Relaxed crystal structures

BaSr2TeO6 (P21/c), relaxed in r2SCAN:
{"group": "P2_1/c", "cell": {"a": 10.228, "b": 6.046, "c": 10.197, "beta": 108.13}, "sites": [["Te", "2a", 0, 0, 0], ["Te", "2d", 0.5, 0, 0.5], ["Sr", "4e", 0.2046, 0.9592, 0.748], ["Ba", "4e", 0.3942, 0.0129, 0.1354], ["Sr", "4e", 0.162, 0.0386, 0.3933], ["O", "4e", 0.1289, 0.2287, 0.0942], ["O", "4e", 0.1534, 0.826, -0.0097], ["O", "4e", 0.0099, 0.8562, 0.1757], ["O", "4e", 0.6204, 0.2058, 0.6249], ["O", "4e", 0.6159, 0.7568, 0.603], ["O", "4e", 0.6136, 0.0115, 0.3812]]}

Sr3TeO6 (P21/c), relaxed in r2SCAN:
{"group": "P2_1/c", "cell": {"a": 10.182, "b": 6.002, "c": 10.023, "beta": 109.29}, "sites": [["Te", "2a", 0, 0, 0], ["Te", "2d", 0.5, 0, 0.5], ["Sr", "4e", 0.2025, 0.9508, 0.74], ["Sr", "4e", 0.3956, -0.0116, 0.1326], ["Sr", "4e", 0.1672, 0.0539, 0.3898], ["O", "4e", 0.1434, 0.212, 0.0994], ["O", "4e", 0.149, 0.7992, 0.004], ["O", "4e", -0.0011, 0.8712, 0.1786], ["O", "4e", 0.6326, 0.1786, 0.6391], ["O", "4e", 0.6074, 0.7298, 0.5821], ["O", "4e", 0.6034, 0.0304, 0.372]]}

Ba3TeO6 (C2/c), relaxed in r2SCAN:
{"group": "C2/c", "cell": {"a": 20.634, "b": 6.239, "c": 10.467, "beta": 101.09}, "sites": [["Te", "4c", 0.25, 0.25, 0], ["Te", "4e", 0, 0.2319, 0.25], ["Ba", "8f", 0.1455, 0.2929, 0.6455], ["Ba", "8f", 0.0503, 0.2411, 0.9383], ["Ba", "8f", 0.1713, 0.2154, 0.3148], ["O", "8f", 0.195, 0.0165, 0.0405], ["O", "8f", 0.1701, 0.405, 0.9235], ["O", "8f", 0.2479, 0.3848, 0.1666], ["O", "8f", 0.0541, 0.4493, 0.1895], ["O", "8f", 0.0567, 0.0065, 0.1991], ["O", "8f", 0.0544, 0.2265, 0.4228]]}

Ba8CaTe3O18 (P21/c), relaxed in r2SCAN:
{"group": "P2_1/c", "cell": {"a": 14.999, "b": 6.146, "c": 10.381, "beta": 89.32}, "sites": [["Te", "2a", 0, 0, 0], ["Te", "4e", 0.341, 0.0076, 0.3375], ["Ca", "2b", 0.5, 0, 0], ["Ba", "4e", 0.1424, 0.9528, 0.6775], ["Ba", "4e", 0.266, 0.0138, 0.0069], ["Ba", "4e", 0.1101, 0.0415, 0.3367], ["Ba", "4e", 0.4156, -0.0039, 0.6677], ["O", "4e", 0.0813, 0.2247, 0.0572], ["O", "4e", 0.1045, 0.8298, 0.9528], ["O", "4e", 0.0012, 0.8676, 0.1693], ["O", "4e", 0.2651, 0.7987, 0.2532], ["O", "4e", 0.2668, 0.2432, 0.267], ["O", "4e", 0.267, 1.0079, 0.4911], ["O", "4e", 0.4172, 0.2247, 0.4145], ["O", "4e", 0.4113, 0.772, 0.409], ["O", "4e", 0.4149, 0.0134, 0.1836]]}

Ba8SrTe3O18 (P21/c), relaxed in r2SCAN:
{"group": "P2_1/c", "cell": {"a": 15.075, "b": 6.206, "c": 10.478, "beta": 89.45}, "sites": [["Te", "2a", 0, 0, 0], ["Te", "4e", 0.3366, 0.0063, 0.3387], ["Sr", "2b", 0.5, 0, 0], ["Ba", "4e", 0.1409, 0.9544, 0.6785], ["Ba", "4e", 0.2616, 0.0186, 0.0092], ["Ba", "4e", 0.1079, 0.0399, 0.3383], ["Ba", "4e", 0.4115, 0.9955, 0.6674], ["O", "4e", 0.081, 0.2232, 0.0573], ["O", "4e", 0.1036, 0.832, 0.9517], ["O", "4e", 0.002, 0.8668, 0.1677], ["O", "4e", 0.2591, 0.8085, 0.2502], ["O", "4e", 0.265, 0.2482, 0.2716], ["O", "4e", 0.2629, 0.0066, 0.4914], ["O", "4e", 0.4149, 0.2085, 0.4193], ["O", "4e", 0.4026, 0.7648, 0.4054], ["O", "4e", 0.4106, 0.0162, 0.1881]]}

Ba8CdTe3O18 (P21/c), relaxed in r2SCAN:
{"group": "P2_1/c", "cell": {"a": 14.983, "b": 6.136, "c": 10.361, "beta": 89.2}, "sites": [["Te", "2a", 0, 0, 0], ["Te", "4e", 0.3413, 0.0087, 0.3372], ["Cd", "2b", 0.5, 0, 0], ["Ba", "4e", 0.1429, 0.9532, 0.6779], ["Ba", "4e", 0.2687, 0.0113, 0.006], ["Ba", "4e", 0.1098, 0.0409, 0.3372], ["Ba", "4e", 0.4177, 0.9967, 0.6677], ["O", "4e", 0.0797, 0.2277, 0.058], ["O", "4e", 0.1057, 0.834, 0.9513], ["O", "4e", 0.0022, 0.8656, 0.169], ["O", "4e", 0.2661, 0.7993, 0.2527], ["O", "4e", 0.2673, 0.2441, 0.2676], ["O", "4e", 0.2677, 0.0073, 0.4912], ["O", "4e", 0.4182, 0.226, 0.4149], ["O", "4e", 0.4125, 0.7727, 0.408], ["O", "4e", 0.4158, 0.0176, 0.1823]]}

Ba8CaTe3O18 (C2/c), relaxed in r2SCAN:
{"group": "C2/c", "cell": {"a": 31.877, "b": 6.144, "c": 10.38, "beta": 109.71}, "sites": [["Te", "4c", 0.25, 0.25, 0], ["Te", "8f", 0.0795, 0.2424, 0.167], ["Ca", "4e", 0, 0.7468, 0.25], ["Ba", "8f", 0.1788, 0.2967, 0.6064], ["Ba", "8f", 0.117, 0.2375, 0.8736], ["Ba", "8f", 0.195, 0.2089, 0.2819], ["Ba", "8f", 0.0421, 0.249, 0.4598], ["O", "8f", 0.2095, 0.0249, 0.0169], ["O", "8f", 0.1977, 0.4187, 0.8992], ["O", "8f", 0.249, 0.3839, 0.1679], ["O", "8f", 0.117, 0.4542, 0.1212], ["O", "8f", 0.117, 0.009, 0.1335], ["O", "8f", 0.1165, 0.2447, 0.3577], ["O", "8f", 0.0423, 0.0222, 0.2066], ["O", "8f", 0.0434, 0.4751, 0.2023], ["O", "8f", 0.0426, 0.2355, 0.976]]}

Ba8CaTe3O18 (P-3), relaxed in r2SCAN:
{"group": "P-3", "cell": {"a": 6.166, "c": 14.929}, "sites": [["Ca", "1a", 0, 0, 0], ["Te", "1b", 0, 0, 0.5], ["Te", "2d", "1/3", "2/3", 0.1578], ["Ba", "2d", "1/3", "2/3", 0.6684], ["Ba", "2c", 0, 0, 0.2427], ["Ba", "2d", "1/3", "2/3", 0.9217], ["Ba", "2d", "1/3", "2/3", 0.4112], ["O", "6g", 0.2308, 0.3698, 0.0837], ["O", "6g", 0.4233, 0.9545, 0.2327], ["O", "6g", 0.931, 0.7175, 0.4252]]}
